Relaxed structures from a DFT study of an O vacancy in a stack of amorphous HfO2 between TaN(001) electrodes

They can include metastable forms and reference structures, such as a clean host or a free molecule. Learned potentials proposed many of the starting structures, and made any amorphous part.

A periodic cell (Hf57N65O113Ta65), relaxed in HSE06:
300
Lattice="11.2093 0 0 0 11.2093 0 0.0931 0.4669 27.5963" pbc="T T T"
Ta 7.058 1.6 0.036
Ta 8.615 4.016 0.019
Ta 4.719 3.141 0.139
N 11 4.519 0.063
Ta 6.359 5.619 0.086
N 8.437 6.273 0.082
Ta 10.553 6.934 0.103
N 5.807 8.045 0.145
Ta 8.245 8.528 0.061
Ta 1.011 9.328 0.108
Ta 9.793 10.9 0.095
N 0.728 0.27 0.2
Ta 3.022 0.724 0.15
N 9.316 1.94 0.216
Ta 0.354 2.379 0.236
Ta 1.991 4.829 0.187
Ta 3.586 7.513 0.239
Ta 5.399 10.408 0.196
N 7.613 10.631 0.191
N 3.298 9.771 0.269
Ta 2.319 2.932 2.129
N 8.905 4.2 2.1
Ta 3.978 5.484 2.086
Ta 1.598 7.227 2.078
N 7.972 8.314 2.074
Ta 5.001 1.161 2.176
Ta 6.737 3.68 2.184
N 6.193 5.84 2.186
Ta 10.13 8.898 2.189
N 2.741 0.817 2.253
Ta 9.156 2.126 2.314
N 0.182 2.339 2.34
N 4.525 3.328 2.301
Ta 8.385 6.229 2.267
N 10.606 6.721 2.278
N 1.198 9.268 2.34
N 5.532 10.179 2.283
N 9.678 11.164 2.265
Ta 0.625 0.111 2.411
N 7.148 1.469 2.416
N 1.856 5.095 2.433
N 3.715 7.689 2.432
Ta 5.883 7.997 2.442
Ta 7.656 10.466 2.397
Ta 10.973 4.549 2.467
Ta 3.355 9.897 2.456
N 4.196 5.346 4.319
Ta 7.969 8.512 4.285
Ta 2.895 0.574 4.389
N 4.957 1.174 4.394
Ta 0.181 2.598 4.432
N 6.742 3.803 4.376
Ta 8.964 4.155 4.377
Ta 6.263 6.017 4.375
Ta 10.523 6.613 4.442
N 1.524 7.217 4.409
N 9.275 1.897 4.502
N 2.385 2.893 4.476
N 10.141 8.785 4.525
Ta 1.026 9.454 4.539
Ta 5.363 10.231 4.466
Ta 9.895 10.97 4.46
N 0.757 0.476 4.563
Ta 4.63 3.275 4.645
Ta 2.077 5.12 4.612
N 8.401 6.325 4.579
Ta 3.785 7.483 4.578
N 3.216 9.621 4.647
N 7.601 10.658 4.64
Ta 7.078 1.581 4.675
N 11.126 4.65 4.726
N 5.829 8.151 4.698
N 8.017 8.418 6.336
N 2.951 0.823 6.555
N 0.151 2.332 6.608
Ta 6.725 3.604 6.647
N 8.774 4.265 6.593
Ta 4.013 5.579 6.617
N 6.27 5.813 6.627
N 0.976 9.176 6.635
Ta 0.823 0.208 6.739
Ta 5.075 1.267 6.665
Ta 9.204 2.099 6.679
N 1.871 4.866 6.681
N 10.648 6.716 6.659
Ta 1.642 7.047 6.692
N 3.703 7.798 6.733
N 5.38 10.252 6.697
N 9.761 11.062 6.66
N 7.241 1.326 6.806
N 4.436 3.428 6.751
Ta 3.109 9.905 6.782
Ta 2.28 2.776 6.893
Ta 5.953 8.044 6.853
Ta 10.022 8.852 6.95
Ta 10.916 4.499 6.962
Ta 8.415 6.425 6.95
Ta 7.621 10.393 7.006
Ta 2.803 0.745 8.798
N 9.268 1.963 8.84
Ta 0.219 2.516 8.836
Ta 4.706 3.229 8.805
N 6.797 3.819 8.834
Ta 1.992 5.193 8.784
N 4.141 5.471 8.833
N 1.617 7.242 8.831
Ta 1.015 9.285 8.787
Ta 9.788 11.047 8.836
N 0.651 0.311 8.931
N 4.952 1.041 8.866
Ta 7.006 1.714 8.87
Ta 9.032 4.122 8.904
Ta 6.267 6.009 8.854
Ta 10.55 6.83 8.888
Ta 3.963 7.653 8.861
Ta 5.471 10.021 8.896
N 3.218 9.752 8.976
N 2.456 2.96 9.097
N 11.143 4.725 9.204
N 8.453 6.259 9.209
Ta 8.014 8.466 9.202
N 7.582 10.704 9.162
N 10.116 8.937 9.284
N 5.966 8.032 9.694
O 1.129 9.281 10.832
O 3.036 0.771 10.938
O 6.836 1.438 10.865
O 1.999 5.165 10.891
O 0.289 2.541 10.956
O 9.156 4.16 10.952
O 6.415 5.761 10.978
O 10.477 6.835 11.049
O 3.687 7.706 10.962
O 5.055 10.178 11.002
O 9.726 11.225 11.004
O 4.624 3.099 11.059
Hf 2.419 2.979 11.326
Hf 7.775 10.814 11.299
Hf 3.017 9.748 11.443
Hf 8.412 5.993 11.454
Hf 10.481 8.977 11.541
Hf 11.149 4.664 11.611
Hf 5.745 7.62 11.746
Hf 5.01 1.035 11.758
Hf 2.788 6.361 12.421
Hf 10.829 1.315 12.524
O 4.724 6.12 12.765
O 7.523 7.315 12.837
O 11.24 10.532 12.783
O 6.431 11.195 12.802
Hf 5.346 4.161 12.862
O 2.477 8.312 12.943
O 1.758 1.841 13.014
O 3.176 4.247 12.991
O 9.65 5.455 13.094
O 7.31 4.231 13.159
O 3.379 10.708 13.228
O 8.927 1.673 13.267
O 0.989 5.714 13.283
O 8.637 10.007 13.292
O 10.811 3.314 13.403
O 4.972 2.181 13.473
O 10.588 8.152 13.494
O 5.314 8.561 13.615
Hf 1.549 3.734 14.06
Hf 8.929 3.698 14.144
Hf 7.588 0.469 14.331
Hf 7.276 8.408 14.506
O 0.152 0.9 14.627
Hf 10.799 6.456 14.596
Hf 3.523 8.816 14.591
Hf 10.443 9.943 14.563
Hf 2.35 0.631 14.666
O 5.282 4.298 15.036
O 3.041 6.909 15.074
O 1.683 9.88 15.101
O 2.805 2.643 15.272
O 6.984 2.028 15.38
O 6.568 10.131 15.355
O 4.195 0.417 15.584
O 9.393 5.287 15.59
Hf 4.827 2.375 15.719
O 9.027 8.691 15.68
O 9.065 11.333 15.668
O 0.792 4.887 15.755
O 6.691 7.041 15.752
O 0.563 7.517 16.043
O 9.447 2.772 16.056
Hf 10.835 1.24 16.537
Hf 5.974 5.448 16.533
O 10.929 10.308 16.583
Hf 2.167 6.125 16.733
O 3.615 9.264 16.698
O 1.651 0.959 16.896
Hf 5.425 10.544 17.026
Hf 1.304 9.168 17.053
O 4.132 5.644 17.219
O 5.722 1.368 17.331
O 6.962 3.834 17.308
Hf 10.114 4.469 17.338
Hf 7.769 1.787 17.389
Hf 9.046 9.786 17.454
O 0.233 2.939 17.705
O 3.988 2.914 17.847
O 7.375 10.898 17.753
O 9.597 0.665 18.085
O 2.225 7.584 18.064
Hf 2.049 2.385 18.305
O 5.592 8.856 18.294
O 11.253 5.923 18.449
O 8.822 5.556 18.505
O 10.726 8.827 18.535
O 9.09 3.077 18.619
O 2.276 4.674 18.59
O 8.203 8.271 18.607
O 6.193 5.804 18.747
O 4.308 11.015 18.739
O 1.878 9.997 18.845
Hf 3.652 8.935 18.928
Hf 4.902 1.593 19.31
Hf 7.455 4.242 19.345
Hf 4.238 5.096 19.269
O 6.877 2.219 19.371
Hf 9.725 7.184 19.389
O 4.186 7.096 19.644
O 0.79 1.129 19.72
Hf 6.454 7.727 19.738
Hf 10.014 1.546 19.922
O 3.037 2.155 20.129
Hf 1.267 5.631 20.133
Hf 0.563 10.114 20.33
O 5.428 3.922 20.587
O 8.435 0.741 20.797
O 8.079 6.805 20.797
O 0.665 3.833 20.856
O 1.689 7.485 20.94
O 10.617 6.032 21.01
O 4.178 9.204 20.986
O 7.051 9.327 20.984
O 5.483 0.833 21.105
O 8.359 3.6 21.079
O 3.196 5.276 21.064
O 10.332 8.769 21.094
O 5.655 6.871 21.519
Hf 1.543 1.962 21.619
Hf 8.83 10.19 21.695
Hf 7.11 1.891 21.782
O 10.64 2.019 21.85
O 1.61 10.978 21.838
Hf 3.506 7.395 21.855
Hf 10.056 4.207 22.033
Hf 5.563 10.228 22.147
Hf 4.574 4.262 22.567
Hf 7.262 6.913 22.711
Hf 10.53 7.393 22.691
O 2.883 3.067 22.83
O 7.143 11.305 22.878
O 9.216 5.828 23.127
O 8.76 8.468 23.161
O 9.833 11.069 23.219
O 5.843 2.609 23.271
O 6.51 5.075 23.342
O 8.698 2.74 23.413
O 3.904 6.021 23.391
O 2.646 8.659 23.364
O 4.218 11.112 23.449
O 5.977 8.558 23.466
O 11.182 3.786 23.616
O 1.202 1.356 23.713
O 0.757 6.392 23.661
Hf 2.31 10.666 23.841
O 11.234 8.89 23.93
Hf 10.369 1.708 24.064
Hf 7.388 3.768 24.713
Hf 9.594 9.752 24.843
Hf 5.267 1.196 24.899
Hf 2.288 2.921 24.867
O 4.234 3.791 24.893
Hf 1.508 7.867 25.065
Hf 11.078 5.064 25.248
O 3.099 1.173 25.393
Hf 4.198 5.793 25.423
O 7.13 1.892 25.495
Hf 5.859 8.601 25.498
O 9.875 0.485 25.63
O 9.117 4.469 25.579
O 2.02 5.234 25.599
O 6.122 6.556 25.585
O 3.74 7.839 25.639
O 7.865 8.991 25.645
O 1.675 9.875 25.606
O 10.8 7.004 25.72
O 5.533 10.578 25.711
O 0.382 2.902 25.753
N 6.674 4.142 26.702
N 10.354 9.388 26.762
N 5.056 1.649 26.916
N 2.614 3.246 27.404
N 1.624 7.536 27.396
N 4.242 5.774 27.524
